Relaxed structures from a DFT study of these cases:
- an O vacancy with added 2 H near the interface of amorphous Al2O3 on amorphous InGaZnO4
- an O vacancy near the interface of amorphous Al2O3 on amorphous InGaZnO4

They can include metastable forms and reference structures, such as a clean host or a free molecule. Learned potentials proposed many of the starting structures, and made any amorphous part.

A periodic cell (Al52Ga20H2In20O157Zn20, charge +3, net moment 1 μB), relaxed in r2SCAN:
271
Lattice="11 0 0 0 11 0 0 0 25.6374" pbc="T T T"
O 7.539 9.449 0.247
O 0.284 9.854 0.216
Ga 8.33 3.669 0.251
In 2.579 3.887 0.4
Zn 6.897 0.233 0.586
Zn 3.541 0.474 0.613
O 5.691 7.165 0.663
Ga 5.806 5.288 0.985
In 9.407 9.044 0.968
In 10.91 6.087 1.127
In 3.564 7.416 1.059
O 1.388 7.641 1.136
O 5.895 3.144 1.176
O 8.949 5.22 1.164
O 3.918 5.236 1.392
O 9.168 2.541 1.49
Zn 0.07 2.836 1.544
O 3.029 2.139 1.57
O 3.333 9.78 1.596
O 0.468 0.915 1.698
Zn 1.454 9.57 1.801
O 0.917 4.434 2.181
O 5.848 0.229 2.364
O 9.623 7.518 2.494
O 8.883 10.473 2.493
Ga 5.764 2.07 2.614
O 6.384 5.484 2.824
Ga 10.426 0.283 3.042
Zn 8.428 5.841 2.975
O 4.228 7.563 3.082
Zn 8.96 2.905 3.312
Zn 4.551 4.653 3.28
Ga 2.823 2.01 3.356
In 4.287 9.742 3.423
O 0.465 9.727 3.507
O 7.318 1.963 3.713
O 4.515 2.741 3.805
O 0.983 6.713 3.755
Ga 1.266 4.881 3.945
Ga 10.697 8.005 3.918
In 7.353 10.692 3.939
O 3.06 0.396 4.276
O 9.474 4.448 4.325
Zn 2.783 7.129 4.293
In 5.956 7.096 4.301
O 10.134 1.451 4.431
O 1.609 2.933 4.396
O 6.017 9.194 4.397
O 3.125 5.182 4.473
O 7.927 6.816 4.945
O 2.975 8.864 5.097
Zn 1.595 10.215 5.093
O 6.301 4.172 5.314
Zn 10.785 3.175 5.444
Ga 6.887 2.426 5.451
O 10.554 8.149 5.714
O 8.395 10.214 5.702
O 6.026 0.878 5.796
Zn 4.07 0.821 5.921
O 0.874 4.858 5.923
H 5.591 4.234 5.978
In 8.354 5.027 6.043
In 2.763 3.798 6.101
O 5.001 6.726 6.183
In 9.738 0.659 6.425
O 8.493 2.638 6.367
In 8.649 8.217 6.574
Zn 0.334 6.569 6.712
O 0.649 10.728 6.664
In 3.85 8.278 6.912
O 4.35 10.373 7.178
H 0.828 1.723 7.314
O 0.113 2.384 7.282
O 9.463 6.303 7.391
O 4.291 4.02 7.473
In 6.583 10.733 7.539
O 1.72 7.75 7.565
Zn 5.566 5.62 7.672
O 7.284 4.647 7.826
O 7.07 8.7 7.823
Ga 0.782 9.368 7.895
O 8.521 0.537 8.144
O 6.066 1.81 8.549
In 7.959 2.655 8.51
Ga 4.436 2.65 8.708
O 10.113 9.093 8.676
Zn 8.495 5.628 9.047
O 4.188 8.406 8.985
Ga 3.939 10.335 9.036
O 3.406 1.188 9.208
O 2.007 9.821 9.264
O 5.817 6.188 9.473
In 0.181 3.145 9.576
O 9.275 3.86 9.562
Zn 2.297 7.742 9.591
In 6.29 8.233 9.749
O 5.781 10.383 9.667
O 0.033 1.118 9.808
O 1.952 3.973 9.989
In 9.397 10.931 9.988
Zn 1.766 0.443 10.239
Ga 10.016 7.938 10.188
O 0.544 6.97 10.347
O 8.329 7.12 10.271
O 4.619 3.515 10.372
Zn 6.154 1.103 10.55
O 8.053 1.484 10.572
Ga 4.739 5.34 10.677
O 3.244 6.537 10.815
Ga 3.02 2.995 11.278
O 9.784 9.403 11.346
In 1.405 5.497 11.619
O 2.205 1.459 11.773
In 9.006 2.752 11.894
O 10.905 3.713 11.939
O 3.319 9.433 11.893
O 5.864 8.611 11.96
Zn 7.591 6.337 12.053
Ga 4.223 7.641 12.063
O 5.191 1.287 12.194
O 5.478 6.055 12.227
O 8.1 4.556 12.413
O 2.993 4.341 12.485
Zn 4.878 10.417 12.53
O 10.125 1.15 12.849
Ga 0.955 1.291 13.115
O 8.273 7.814 13.224
Ga 9.789 8.967 13.15
O 0.521 8.251 13.414
Ga 2.221 9.129 13.375
O 3.212 7.357 13.536
Zn 4.362 4.979 13.61
O 0.584 5.594 13.578
Ga 5.912 2.059 13.682
O 7.78 2.205 13.752
Al 10.957 3.991 13.757
Ga 6.672 8.505 13.796
O 5.873 3.85 14.017
O 1.481 10.771 13.954
Al 7.72 4.12 14.093
O 6.204 10.263 14.072
O 1.034 2.705 14.256
Al 0.616 6.949 14.648
O 9.492 9.942 14.644
In 9.283 1.049 14.846
O 9.474 3.888 14.76
O 7.446 5.635 15.042
O 3.123 9.278 15.094
O 5.73 7.677 15.233
O 5.294 1.496 15.363
O 4.14 5.763 15.418
Al 3.628 7.557 15.363
O 10.192 7.238 15.614
O 1.954 6.785 15.731
Al 1.969 10.475 15.698
Al 6.144 10.978 15.694
O 3.075 3.465 15.809
Al 5.839 5.77 15.896
Al 1.393 2.583 16.054
Al 2.456 5.093 16.142
Al 8.623 6.523 16.079
Al 9.85 8.983 16.131
O 7.795 0.311 16.227
O 2.256 1.068 16.269
O 10.55 1.916 16.352
Al 4.592 2.816 16.411
O 0.696 4.302 16.355
O 8.19 8.282 16.368
O 0.495 9.675 16.373
Al 9.87 3.615 16.637
O 5.759 4.143 16.779
O 5.514 9.795 16.816
Al 6.529 8.289 16.955
O 8.085 2.794 17.166
O 8.911 5.141 17.175
O 3.935 7.714 17.298
O 6.655 6.464 17.379
Al 7.302 4.282 17.622
O 2.724 10.215 17.661
Al 7.898 1.164 17.774
O 4.297 1.975 17.916
O 2.591 5.249 17.895
Al 4.178 9.351 17.865
Al 2.639 1.099 18.129
O 1.524 2.564 18.088
Al 0.987 9.598 18.085
Al 2.748 6.91 18.369
O 10.276 3.494 18.499
Al 1.129 4.335 18.509
O 10.162 9.088 18.49
O 6.482 0.565 18.648
O 1.381 7.976 18.587
O 9.333 0.815 18.73
Al 10.892 1.81 18.716
O 6.761 8.547 18.732
O 0.854 0.2 18.85
O 0.098 5.762 18.832
Al 7.208 6.82 19.147
Al 9.456 5.047 19.201
O 7.464 4.737 19.318
O 8.94 6.84 19.333
Al 10.691 7.437 19.259
Al 5.112 1.539 19.459
O 4.555 9.366 19.64
Al 9.479 10.293 19.624
Al 6.387 10.005 19.794
O 3.352 0.902 19.868
O 3.473 6.772 19.968
O 1.853 4.267 20.295
O 5.984 2.82 20.44
O 5.967 6.411 20.358
O 0.43 1.895 20.488
O 8.001 10.203 20.509
Al 0.963 0.175 20.723
Al 6.162 4.637 20.757
Al 4.855 7.78 20.751
O 2.081 9.754 20.848
O 5.581 0.372 20.887
O 9.78 4.701 20.923
Al 3.757 10.489 20.929
Al 2.948 5.466 21.026
O 0.116 7.457 20.987
O 10.446 10.315 21.061
Al 1.32 3.019 21.429
O 6.202 8.801 21.483
O 4.383 4.579 21.622
Al 1.683 8.146 21.748
Al 6.605 1.675 21.778
Al 0.075 5.759 21.786
O 3.621 8.232 22.022
Al 7.616 9.614 22.124
O 8.274 2.324 22.213
O 1.84 6.266 22.152
O 7.199 4.835 22.28
Al 8.884 4.163 22.356
O 0.985 0.423 22.542
O 2.694 2.441 22.479
O 0.459 3.97 22.609
O 3.874 10.926 22.738
Al 10.616 10.184 22.847
Al 4.155 3.351 22.874
O 7.041 0.103 23.031
O 9.067 9.04 22.989
O 5.618 2.374 23.113
O 9.802 5.892 23.087
Al 2.466 0.833 23.273
O 0.775 8.807 23.266
Al 4.149 7.886 23.633
Al 6.6 5.736 23.675
O 5.047 6.424 23.667
Al 9.287 7.418 23.729
Al 5.364 10.811 23.692
Al 8.669 1.626 23.811
O 9.988 0.472 24.183
O 9.324 3.491 24.185
O 7.597 7.129 24.211
Al 0.101 3.9 24.284
O 5.351 9.116 24.251
O 4.088 3.472 24.658
O 2.837 7.983 24.783
O 2.153 0.464 24.93
Al 5.721 2.61 24.997
Al 1.052 8.332 24.984
O 7.502 1.918 25.148
O 6.721 4.57 25.072
O 5.193 0.779 25.208
O 0.997 5.1 25.213
O 10.271 7.598 25.213
Al 6.542 8.191 25.177
O 0.636 2.533 25.279
Al 0.447 0.689 25.437

A periodic cell (Al52Ga20H2In20O157Zn20, charge +3, net moment 1 μB), relaxed in r2SCAN:
271
Lattice="11 0 0 0 11 0 0 0 25.6374" pbc="T T T"
Ga 8.321 3.673 0.241
O 0.272 9.848 0.208
O 7.514 9.438 0.259
In 2.566 3.875 0.408
Zn 6.881 0.232 0.584
Zn 3.531 0.483 0.632
O 5.668 7.142 0.675
Ga 5.779 5.259 1.01
In 9.393 9.037 0.959
In 10.895 6.084 1.148
In 3.54 7.402 1.07
O 1.369 7.64 1.138
O 5.886 3.144 1.183
O 8.927 5.22 1.166
O 3.889 5.221 1.418
O 9.173 2.533 1.462
Zn 0.079 2.829 1.543
O 3.001 2.139 1.597
O 3.317 9.775 1.595
O 0.456 0.907 1.687
Zn 1.437 9.569 1.798
O 0.887 4.431 2.206
O 5.826 0.244 2.356
O 9.603 7.524 2.5
O 8.873 10.475 2.474
Ga 5.754 2.085 2.635
O 6.344 5.47 2.85
Ga 10.415 0.28 3.029
Zn 8.399 5.839 2.975
O 4.176 7.545 3.1
Zn 8.941 2.925 3.263
Zn 4.471 4.667 3.328
Ga 2.812 2.03 3.394
In 4.237 9.731 3.435
O 0.46 9.738 3.517
O 7.334 1.942 3.708
O 0.961 6.718 3.747
O 4.508 2.751 3.819
Ga 10.687 8.015 3.92
In 7.318 10.669 3.892
Ga 1.233 4.876 3.974
O 3.064 0.402 4.296
O 9.383 4.452 4.302
Zn 2.754 7.105 4.344
In 5.925 7.093 4.289
O 10.133 1.425 4.442
O 1.567 2.922 4.426
O 5.978 9.189 4.38
O 3.064 5.16 4.564
O 7.898 6.828 4.942
O 2.943 8.861 5.119
Zn 1.593 10.246 5.106
O 6.341 4.111 5.341
Ga 6.995 2.396 5.467
Zn 10.694 3.144 5.494
O 8.361 10.146 5.636
O 10.534 8.186 5.72
O 6.081 0.88 5.819
Zn 4.109 0.859 5.929
H 5.561 4.128 5.926
O 0.731 4.886 5.888
In 8.333 5.055 6.042
In 2.544 3.721 6.244
O 5.012 6.728 6.188
In 9.7 0.528 6.357
O 8.645 2.613 6.38
In 8.605 8.197 6.553
Zn 0.302 6.606 6.705
O 0.642 10.781 6.691
In 3.861 8.28 6.915
O 4.358 10.379 7.182
O 0.722 2.649 7.301
H 0.961 1.707 7.398
O 4.222 3.978 7.448
O 9.427 6.326 7.395
Zn 5.535 5.552 7.642
O 1.706 7.759 7.569
In 6.563 10.736 7.57
O 7.287 4.601 7.823
O 7.069 8.711 7.836
Ga 0.785 9.381 7.904
O 8.54 0.517 8.111
In 8.001 2.636 8.521
O 6.092 1.813 8.556
Ga 4.452 2.644 8.703
O 10.123 9.109 8.694
Zn 8.473 5.62 9.047
O 4.184 8.408 8.991
Ga 3.938 10.335 9.046
O 3.425 1.188 9.215
O 2.007 9.837 9.268
O 5.82 6.176 9.431
In 0.248 3.201 9.543
O 9.323 3.869 9.531
Zn 2.298 7.742 9.596
O 0.029 1.159 9.656
In 6.289 8.222 9.748
O 5.779 10.383 9.686
O 1.998 4.024 10.026
In 9.432 10.932 9.975
Zn 1.749 0.497 10.181
Ga 10.022 7.937 10.194
O 8.334 7.116 10.272
O 4.643 3.513 10.371
O 0.555 6.975 10.36
O 8.081 1.487 10.549
Zn 6.171 1.11 10.555
Ga 4.757 5.343 10.659
O 3.263 6.54 10.818
Ga 3.048 3.004 11.294
O 9.797 9.409 11.349
In 1.434 5.51 11.642
O 2.184 1.475 11.74
In 9.035 2.756 11.88
O 10.923 3.718 11.942
O 3.337 9.427 11.895
O 5.882 8.607 11.96
Zn 7.609 6.338 12.058
Ga 4.24 7.639 12.065
O 5.199 1.291 12.194
O 5.5 6.052 12.211
O 8.115 4.553 12.402
O 3.009 4.332 12.518
Zn 4.894 10.415 12.523
O 10.14 1.137 12.823
Ga 0.968 1.289 13.109
O 8.29 7.816 13.226
Ga 9.804 8.972 13.153
O 0.533 8.251 13.422
Ga 2.235 9.126 13.373
O 3.226 7.348 13.535
Zn 4.39 4.987 13.607
O 0.593 5.597 13.589
Ga 5.927 2.059 13.682
O 7.797 2.2 13.736
Al 10.971 3.992 13.76
Ga 6.688 8.505 13.799
O 1.501 10.773 13.948
O 5.894 3.85 14.015
Al 7.738 4.119 14.085
O 6.215 10.263 14.069
O 1.04 2.698 14.255
O 9.504 9.944 14.648
Al 0.622 6.952 14.66
In 9.293 1.048 14.836
O 9.483 3.883 14.756
O 7.458 5.636 15.036
O 3.132 9.272 15.093
O 5.738 7.675 15.229
O 5.304 1.496 15.36
O 4.152 5.759 15.42
Al 3.639 7.552 15.363
O 10.199 7.239 15.627
O 1.965 6.783 15.735
Al 1.979 10.472 15.695
Al 6.152 10.976 15.693
O 3.081 3.46 15.811
Al 5.852 5.765 15.893
Al 1.399 2.579 16.054
Al 2.465 5.089 16.141
Al 8.627 6.524 16.084
Al 9.855 8.986 16.142
O 7.802 0.31 16.223
O 2.263 1.065 16.27
O 10.554 1.912 16.346
Al 4.599 2.813 16.41
O 0.702 4.297 16.352
O 8.193 8.285 16.364
O 0.505 9.675 16.371
Al 9.876 3.61 16.636
O 5.768 4.14 16.777
O 5.518 9.794 16.814
Al 6.533 8.288 16.954
O 8.092 2.788 17.166
O 8.915 5.136 17.173
O 3.943 7.711 17.299
O 6.666 6.463 17.374
Al 7.308 4.275 17.623
O 2.73 10.213 17.661
Al 7.904 1.158 17.773
O 4.303 1.972 17.915
O 2.596 5.245 17.895
Al 4.184 9.349 17.866
Al 2.644 1.096 18.129
O 1.526 2.559 18.088
Al 0.994 9.597 18.083
Al 2.751 6.908 18.367
O 10.28 3.489 18.498
Al 1.133 4.331 18.508
O 10.162 9.086 18.479
O 6.487 0.56 18.648
O 1.383 7.973 18.582
O 9.337 0.809 18.731
Al 10.896 1.805 18.72
O 6.762 8.543 18.731
O 0.101 5.758 18.829
O 0.858 0.196 18.852
Al 7.209 6.816 19.147
Al 9.458 5.043 19.199
O 7.465 4.736 19.317
O 8.942 6.837 19.327
Al 10.693 7.433 19.253
Al 5.116 1.536 19.458
O 4.556 9.363 19.642
Al 9.478 10.286 19.623
Al 6.388 10.001 19.796
O 3.355 0.9 19.867
O 3.47 6.77 19.969
O 1.85 4.263 20.295
O 5.982 2.818 20.441
O 5.965 6.408 20.355
O 0.43 1.89 20.492
O 8.001 10.196 20.512
Al 0.962 0.17 20.727
Al 6.157 4.634 20.759
Al 4.852 7.777 20.755
O 2.083 9.751 20.849
O 5.581 0.37 20.886
O 9.778 4.697 20.922
Al 3.758 10.489 20.929
Al 2.943 5.464 21.026
O 0.116 7.454 20.982
O 10.446 10.306 21.06
Al 1.316 3.018 21.433
O 6.198 8.797 21.486
O 4.377 4.577 21.623
Al 1.681 8.143 21.748
Al 6.596 1.675 21.783
Al 0.07 5.759 21.787
O 3.617 8.225 22.026
Al 7.61 9.612 22.128
O 8.266 2.321 22.214
O 1.835 6.262 22.153
O 7.193 4.834 22.282
Al 8.877 4.163 22.355
O 0.982 0.414 22.546
O 2.689 2.437 22.483
O 0.456 3.972 22.612
O 3.872 10.923 22.738
Al 10.611 10.176 22.848
Al 4.146 3.353 22.88
O 7.029 0.097 23.036
O 9.059 9.035 22.992
O 5.611 2.379 23.115
O 9.792 5.891 23.082
Al 2.463 0.828 23.277
O 0.769 8.799 23.265
Al 4.136 7.875 23.639
Al 6.589 5.728 23.682
O 5.036 6.415 23.669
Al 9.272 7.411 23.733
Al 5.354 10.8 23.701
Al 8.661 1.624 23.812
O 9.98 0.469 24.179
O 9.318 3.491 24.182
O 7.584 7.122 24.221
Al 0.095 3.899 24.287
O 5.335 9.105 24.262
O 4.078 3.471 24.665
O 2.822 7.964 24.788
O 2.151 0.462 24.936
Al 5.714 2.61 24.998
Al 1.039 8.32 24.984
O 7.492 1.915 25.146
O 6.705 4.56 25.076
O 5.179 0.779 25.209
O 0.981 5.095 25.231
O 10.258 7.589 25.215
Al 6.521 8.175 25.191
O 0.633 2.527 25.273
Al 0.439 0.682 25.43

A periodic cell (Al52Ga20H2In20O157Zn20, charge +2), relaxed in r2SCAN:
271
Lattice="11 0 0 0 11 0 0 0 25.6374" pbc="T T T"
O 7.566 9.443 0.238
O 0.294 9.854 0.232
Ga 8.336 3.675 0.27
In 2.595 3.898 0.42
Zn 6.924 0.229 0.583
Zn 3.563 0.448 0.619
O 5.696 7.161 0.657
Ga 5.819 5.284 0.995
In 9.423 9.032 1
In 10.926 6.083 1.122
In 3.572 7.418 1.093
O 1.395 7.644 1.147
O 5.932 3.147 1.16
O 8.956 5.234 1.155
O 3.94 5.237 1.406
O 3.055 2.122 1.539
O 9.195 2.555 1.498
Zn 0.102 2.847 1.587
O 3.354 9.758 1.608
O 0.475 0.917 1.714
Zn 1.471 9.57 1.822
O 0.963 4.472 2.145
O 5.868 0.221 2.332
O 9.664 7.503 2.514
O 8.884 10.48 2.491
Ga 5.759 2.054 2.583
O 6.411 5.483 2.826
Zn 8.46 5.822 2.994
Ga 10.431 0.274 3.056
O 4.233 7.548 3.112
Ga 2.823 1.981 3.329
Zn 8.946 2.884 3.326
Zn 4.599 4.645 3.324
O 0.47 9.721 3.517
In 4.268 9.743 3.474
O 7.294 1.973 3.712
O 4.517 2.725 3.755
O 1.037 6.683 3.799
Ga 1.345 4.841 3.948
Ga 10.753 7.978 3.938
In 7.343 10.709 3.94
O 1.518 2.904 4.233
O 3.061 0.383 4.262
O 9.448 4.444 4.318
In 5.978 7.104 4.306
O 10.097 1.44 4.435
Zn 2.844 7.063 4.381
O 6.03 9.194 4.378
O 3.17 5.11 4.524
O 7.937 6.807 4.965
O 2.954 8.848 5.106
Zn 1.619 10.251 5.1
O 6.239 4.18 5.336
Ga 6.81 2.424 5.446
Zn 10.82 3.164 5.405
O 10.572 8.114 5.731
O 8.391 10.195 5.692
O 5.963 0.862 5.763
O 0.922 4.778 5.924
H 5.549 4.265 6.021
In 8.345 5.004 6.049
Zn 3.94 1.036 6.053
In 2.827 3.561 6.116
O 5.023 6.793 6.189
In 9.7 0.657 6.419
O 8.427 2.635 6.358
In 8.661 8.204 6.582
Zn 0.367 6.502 6.684
O 0.617 10.717 6.652
In 3.846 8.319 6.922
O 4.293 10.427 7.185
H 0.799 1.71 7.28
O 0.059 2.345 7.269
O 9.485 6.276 7.39
In 6.531 10.746 7.503
O 4.255 4.179 7.578
O 1.717 7.735 7.57
Zn 5.55 5.667 7.691
O 7.278 4.668 7.837
O 7.073 8.723 7.823
Ga 0.768 9.348 7.868
O 8.477 0.54 8.133
O 6.023 1.834 8.52
In 7.921 2.666 8.497
Ga 4.397 2.708 8.674
O 10.099 9.086 8.663
Zn 8.505 5.629 9.043
O 4.176 8.43 9
Ga 3.916 10.368 9.044
O 1.984 9.833 9.248
O 3.423 1.225 9.311
In 0.182 3.126 9.482
O 5.843 6.223 9.502
O 9.273 3.839 9.561
Zn 2.295 7.734 9.579
In 6.281 8.266 9.74
O 5.768 10.404 9.668
O 10.995 1.12 9.835
O 1.941 3.933 9.985
In 9.354 10.928 9.961
Zn 1.731 0.439 10.244
Ga 10.024 7.937 10.176
O 8.344 7.118 10.272
O 4.638 3.514 10.385
O 0.549 6.967 10.356
Zn 6.099 1.155 10.516
O 8.017 1.487 10.569
Ga 4.746 5.34 10.662
O 3.239 6.522 10.81
Ga 3.038 2.951 11.26
O 9.782 9.411 11.329
In 1.397 5.452 11.595
O 2.191 1.436 11.789
In 9.013 2.762 11.851
O 10.897 3.72 11.948
O 3.31 9.431 11.893
Zn 7.58 6.335 12.028
O 5.85 8.614 11.962
Ga 4.209 7.633 12.054
O 5.175 1.296 12.199
O 5.465 6.054 12.233
O 8.093 4.557 12.405
O 2.98 4.301 12.478
Zn 4.88 10.421 12.503
O 10.114 1.165 12.854
Ga 0.943 1.293 13.121
Ga 9.78 8.965 13.124
O 8.263 7.813 13.216
O 0.514 8.255 13.41
Ga 2.216 9.136 13.374
O 3.206 7.362 13.537
Zn 4.345 4.966 13.592
O 0.601 5.585 13.577
Ga 5.907 2.063 13.68
O 7.773 2.212 13.749
Al 10.952 3.99 13.753
Ga 6.659 8.503 13.782
O 5.866 3.854 14.025
O 1.462 10.77 13.967
Al 7.719 4.117 14.082
O 6.199 10.262 14.07
O 1.023 2.705 14.268
Al 0.622 6.945 14.631
O 9.482 9.945 14.617
In 9.275 1.059 14.836
O 9.472 3.893 14.765
O 7.446 5.63 15.04
O 3.109 9.275 15.102
O 5.731 7.674 15.232
O 5.295 1.495 15.366
O 4.135 5.758 15.411
Al 3.622 7.553 15.359
O 10.189 7.232 15.589
O 1.948 6.783 15.733
Al 1.954 10.47 15.706
Al 6.144 10.976 15.69
O 3.071 3.459 15.818
Al 5.835 5.763 15.885
Al 1.388 2.58 16.06
Al 2.454 5.092 16.141
Al 8.626 6.516 16.071
Al 9.844 8.978 16.082
O 7.797 0.309 16.224
O 2.247 1.063 16.278
O 10.543 1.914 16.357
Al 4.59 2.812 16.414
O 0.696 4.3 16.373
O 8.197 8.278 16.37
O 0.473 9.674 16.385
Al 9.867 3.614 16.638
O 5.754 4.142 16.782
O 5.513 9.792 16.814
Al 6.529 8.284 16.949
O 8.082 2.793 17.169
O 8.912 5.143 17.175
O 3.936 7.71 17.297
O 6.655 6.459 17.375
Al 7.3 4.286 17.619
O 2.716 10.208 17.665
Al 7.901 1.161 17.773
O 4.296 1.97 17.92
O 2.593 5.248 17.896
Al 4.175 9.348 17.863
Al 2.633 1.094 18.135
O 1.522 2.562 18.094
Al 0.974 9.593 18.098
Al 2.75 6.909 18.371
O 10.272 3.493 18.503
Al 1.127 4.336 18.505
O 10.175 9.088 18.541
O 6.485 0.559 18.646
O 1.383 7.969 18.587
O 9.333 0.816 18.738
Al 10.891 1.811 18.723
O 6.762 8.543 18.727
O 0.097 5.762 18.837
O 0.855 0.202 18.856
Al 7.207 6.817 19.146
Al 9.455 5.045 19.206
O 7.467 4.734 19.317
O 8.938 6.836 19.34
Al 10.691 7.437 19.273
Al 5.117 1.534 19.463
O 4.554 9.361 19.639
Al 9.482 10.301 19.644
Al 6.387 9.998 19.795
O 3.348 0.898 19.873
O 3.474 6.77 19.971
O 1.854 4.266 20.296
O 5.997 2.81 20.443
O 5.966 6.404 20.353
O 0.433 1.898 20.492
O 7.999 10.203 20.514
Al 0.969 0.178 20.731
Al 6.167 4.629 20.759
Al 4.856 7.774 20.757
O 5.577 0.366 20.881
O 9.785 4.7 20.926
O 2.081 9.75 20.85
Al 3.759 10.486 20.933
Al 2.951 5.463 21.027
O 0.121 7.455 20.999
O 10.445 10.333 21.081
Al 1.325 3.019 21.435
O 6.208 8.792 21.475
O 4.386 4.571 21.614
Al 6.615 1.662 21.79
Al 0.08 5.758 21.796
Al 1.688 8.146 21.76
O 3.625 8.233 22.03
Al 7.617 9.609 22.128
O 8.286 2.322 22.223
O 1.847 6.262 22.156
O 7.206 4.835 22.278
Al 8.893 4.17 22.364
O 1 0.429 22.545
O 2.701 2.446 22.486
O 0.459 3.967 22.612
O 3.878 10.926 22.74
Al 4.163 3.357 22.882
Al 10.626 10.194 22.865
O 7.024 0.092 23.017
O 9.073 9.045 22.992
O 5.628 2.382 23.111
O 9.799 5.899 23.084
Al 2.476 0.837 23.285
O 0.785 8.812 23.277
O 5.05 6.413 23.642
Al 4.153 7.875 23.643
Al 6.607 5.737 23.675
Al 9.293 7.424 23.738
Al 5.365 10.801 23.697
Al 8.712 1.661 23.827
O 10.007 0.48 24.191
O 9.341 3.496 24.19
O 7.598 7.135 24.204
Al 0.123 3.893 24.295
O 5.358 9.107 24.254
O 4.101 3.479 24.661
O 2.846 7.974 24.796
O 2.163 0.453 24.937
Al 5.735 2.61 24.994
Al 1.063 8.336 25
O 7.522 1.916 25.145
O 6.737 4.577 25.068
O 5.207 0.778 25.201
O 1.017 5.11 25.191
O 10.28 7.602 25.217
Al 6.554 8.193 25.186
O 0.645 2.531 25.294
Al 0.463 0.691 25.464
